Relaxed structures from a DFT study of a Si dangling bond (backed by three N) near the interface of Si3N4 on the polar faces of GaN

They can include metastable forms and reference structures, such as a clean host or a free molecule. Learned potentials proposed many of the starting structures, and made any amorphous part.

A reaction's end (Ga75H24N147Si50), relaxed in HSE06:
296
Lattice="11.4786 0 0 -0.4415 11.4701 0 -0.2932 -0.2245 23.9293" pbc="T T T"
H 7.264 10.303 0.028
N 10.163 1.237 0.46
N 0.044 6.635 0.56
N 9.193 4.411 0.709
N 6.999 1.974 0.83
N 3.848 2.72 0.843
N 0.769 3.572 0.844
N 6.127 4.987 0.785
N 2.171 8.864 0.845
N 10.541 9.64 0.801
N 4.312 11.092 0.772
N 1.689 0.439 0.87
N 3.061 5.783 0.898
N 8.308 7.361 0.942
N 5.269 8.084 0.909
N 7.422 10.409 1.018
Ga 8.745 2.506 1.264
Ga 9.234 10.975 1.328
Ga 0.406 1.688 1.368
Ga 5.694 3.177 1.424
Ga 10.962 4.883 1.428
Ga 4.755 6.271 1.432
Ga 1.787 7.038 1.381
Ga 10.139 7.844 1.359
Ga 0.842 10.187 1.396
Ga 6.533 0.275 1.45
Ga 3.383 0.904 1.452
Ga 2.588 4.087 1.472
Ga 7.848 5.566 1.469
Ga 3.922 9.347 1.496
Ga 7.004 8.623 1.569
N 0.354 1.75 3.347
N 8.798 2.513 3.284
N 10.106 7.853 3.324
N 9.22 10.946 3.31
N 6.533 0.202 3.408
N 3.477 0.954 3.408
N 5.654 3.268 3.383
N 2.57 4.007 3.417
N 10.97 4.84 3.35
N 7.875 5.557 3.39
N 4.816 6.325 3.401
N 1.692 7.098 3.366
N 3.91 9.373 3.418
N 0.813 10.129 3.372
N 7.003 8.62 3.474
Ga 1.683 0.458 3.985
Ga 10.091 1.244 3.999
Ga 7.013 2.002 3.962
Ga 3.9 2.739 4.033
Ga 0.803 3.517 4.005
Ga 9.212 4.276 3.989
Ga 6.102 5.037 4.03
Ga 3.024 5.813 3.987
Ga -0.052 6.609 4.025
Ga 8.351 7.342 4.024
Ga 2.122 8.871 4.027
Ga 10.53 9.654 3.983
Ga 7.455 10.435 4.013
Ga 5.229 8.093 4.065
Ga 4.344 11.165 4.06
N 7.003 1.995 5.937
N 9.211 4.284 5.942
N 10.524 9.656 5.944
N 1.684 0.465 5.963
N 10.088 1.232 5.964
N 3.898 2.751 5.985
N 0.804 3.519 5.962
N 6.111 5.042 5.972
N 3.018 5.814 5.954
N -0.071 6.591 5.972
N 8.338 7.353 5.967
N 5.222 8.105 6
N 2.127 8.884 5.977
N 7.45 10.422 5.967
N 4.339 11.168 6.005
Ga 6.555 0.217 6.601
Ga 3.441 0.973 6.622
Ga 0.376 1.738 6.624
Ga 8.758 2.502 6.588
Ga 5.669 3.252 6.594
Ga 2.573 4.033 6.601
Ga 10.975 4.798 6.595
Ga 7.88 5.562 6.57
Ga 4.779 6.309 6.603
Ga 1.708 7.095 6.596
Ga 10.098 7.887 6.606
Ga 6.999 8.633 6.582
Ga 3.89 9.38 6.616
Ga 0.805 10.16 6.622
Ga 9.211 10.92 6.614
N 8.751 2.508 8.544
N 5.659 3.248 8.548
N 10.983 4.801 8.549
N 7.872 5.575 8.509
N 1.71 7.099 8.539
N 6.988 8.637 8.527
N 6.54 0.205 8.566
N 3.437 0.975 8.578
N 0.38 1.736 8.598
N 2.569 4.03 8.56
N 4.78 6.299 8.552
N 10.1 7.914 8.556
N 3.884 9.366 8.557
N 0.809 10.157 8.595
N 9.205 10.919 8.577
Ga 9.197 4.311 9.132
Ga -0.061 6.613 9.138
Ga 8.326 7.365 9.125
Ga 5.225 8.092 9.143
Ga 10.077 1.238 9.194
Ga 6.984 1.99 9.187
Ga 3.888 2.76 9.211
Ga 0.824 3.523 9.234
Ga 6.119 5.028 9.159
Ga 3.005 5.812 9.2
Ga 2.126 8.869 9.226
Ga 7.434 10.407 9.19
Ga 4.31 11.151 9.175
Ga 1.698 0.451 9.281
Ga 10.538 9.689 9.285
N 8.333 7.388 11.041
N 10.048 1.254 11.137
N 9.189 4.351 11.061
N 6.129 4.996 11.113
N 2.993 5.815 11.147
N -0.068 6.649 11.058
N 5.234 8.057 11.082
N 4.266 11.101 11.112
N 6.98 1.975 11.157
N 3.882 2.766 11.168
N 0.814 3.536 11.229
N 2.135 8.844 11.186
N 7.415 10.404 11.162
N 1.706 0.436 11.264
N 10.542 9.753 11.32
Ga 10.957 4.881 11.642
Ga 6.462 0.17 11.71
Ga 8.759 2.575 11.699
Ga 7.859 5.635 11.717
Ga 4.786 6.263 11.708
Ga 10.081 7.906 11.733
Ga 6.985 8.595 11.708
Ga 0.34 1.721 11.843
Ga 5.65 3.229 11.768
Ga 1.662 7.063 11.823
Ga 3.921 9.292 11.752
Ga 3.479 0.973 11.856
Ga 2.586 4.061 11.906
Ga 9.115 11.009 11.858
Ga 0.916 10.115 12.012
H 3.745 1.133 13.446
H 0.193 1.524 13.385
N 6.076 0.023 13.54
N 8.929 2.96 13.557
N 10.803 5.211 13.577
N 8.081 5.777 13.636
N 4.997 6.103 13.609
N 9.982 7.823 13.629
N 6.967 8.275 13.597
N 1.382 7.142 13.748
N 2.908 4.288 13.784
N 4.046 8.685 13.752
N 8.999 0.006 13.94
N 5.539 3.142 13.866
H -0.017 4.542 14.003
Si 9.173 4.581 14.048
N 1.543 9.822 13.966
H 6.508 3.395 14.084
H 4.254 9.619 14.135
Si 8.39 7.424 14.152
Si 5.481 7.611 14.205
Si 4.503 4.65 14.337
Si -0.235 6.85 14.275
H 0.432 2.636 14.461
Si 2.367 8.349 14.486
H 9.287 10.974 14.492
Si 5.564 1.343 14.571
Si 6.925 11.201 14.612
Si 8.819 1.713 14.706
N 0.533 3.386 15.147
N 7.23 1.397 15.268
Si 2.14 3.917 15.257
Si 0.862 10.59 15.264
N 1.483 0.797 15.509
N 9.268 4.389 15.727
N 10.641 10.642 15.7
N 3.31 2.725 15.818
N 4.635 0.479 15.909
N 10.07 1.842 15.911
N 5.699 7.637 15.926
N 8.452 7.872 15.853
N 6.542 10.191 15.901
N -0.437 6.79 16.028
N 4.616 4.821 16.069
Si 10.619 3.447 16.181
H 9.376 5.271 16.217
N 2.789 8.047 16.167
Si -0.133 0.802 16.291
Si 2.983 1.164 16.274
N 1.896 5.256 16.39
Si 7.036 8.633 16.434
H 7.814 4.596 16.733
H 6.449 5.547 16.724
Si 9.767 7.605 16.931
Si 4.359 7.929 16.902
N 1.271 10.028 16.901
Si 5.258 10.877 16.93
H 6.36 2.049 17.048
Si 4.445 3.316 16.957
Si 3.377 5.394 17.205
Si 0.455 5.759 17.169
N 7.096 5.035 17.326
Si -0.377 10.209 17.323
N 4.232 9.579 17.517
N 11.047 4.211 17.626
Si 2.495 9.163 17.604
N 5.655 2.393 17.706
H 6.571 4.248 17.717
N 2.577 1.351 17.924
N -0.151 0.336 18.012
N 10.287 8.93 17.962
N 9.321 6.461 18.118
N 4.007 6.693 18.086
N 7.144 8.858 18.125
N 6.826 0.148 18.178
N 3.45 3.994 18.189
H 2.062 0.598 18.354
H 6.449 6.752 18.471
N 0.561 6.763 18.586
Si 7.82 5.974 18.81
Si 7.363 10.394 18.902
Si 2.669 2.712 18.954
N 9.656 2.223 19.146
Si 10.059 3.901 19.085
Si 5.873 1.294 19.162
H 8.65 2.19 19.245
N 2.1 8.844 19.331
Si 10.373 0.695 19.442
Si 10.518 6.524 19.386
N 8.396 4.455 19.464
N 8.98 10.701 19.53
Si 6.548 8.026 19.619
Si 10.104 9.314 19.668
Si 4.273 6.301 19.814
Si 1.578 7.268 19.937
N 4.997 -0.077 19.959
N 1.323 3.027 19.997
N 3.87 2.269 20.083
N 10.951 4.996 20.082
N 5.431 4.909 20.159
N 4.915 7.922 20.233
N 2.553 5.867 20.256
N 6.659 9.705 20.313
N 6.425 2.498 20.361
N 7.553 6.848 20.356
N 9.919 7.793 20.351
N 2.155 0.324 20.511
Si 7.136 4.067 20.513
Si 1.137 4.668 20.62
N -0.012 9.907 20.592
Si 1.733 10.062 20.581
Si 4.911 3.37 20.749
Si 3.793 0.715 20.807
Si 4.834 9.703 20.791
Si 1.143 1.596 21.077
H -0.365 10.713 21.12
N 11.007 0.931 21.169
Si 8.72 7.39 21.514
H 0.16 8.225 21.524
N 0.713 7.37 21.572
N 3.164 9.886 21.658
Si 7.287 10.079 21.905
N 8.377 0.288 22.15
N 7.361 4.3 22.236
N 0.791 4.829 22.332
N 4.521 3.63 22.407
N 9.571 6.028 22.396
N 8.262 8.778 22.369
N 5.553 10.136 22.401
H 7.572 0.82 22.492
N 4.091 0.937 22.478
Si 9.814 1.257 22.522
N 10.128 3.036 22.542
N 1.69 2.3 22.556
H 5.476 6.11 22.573
Si -0.149 6.235 22.66
Si 8.985 4.406 22.866
Si 4.075 10.818 22.945
Si 5.778 4.72 22.967
Si 3.439 2.401 23.051
Si 0.389 3.354 23.051
H 10.153 9.395 23.713
H 5.017 7.911 23.821
H 1.931 8.635 23.754
H 7.966 7.299 23.863
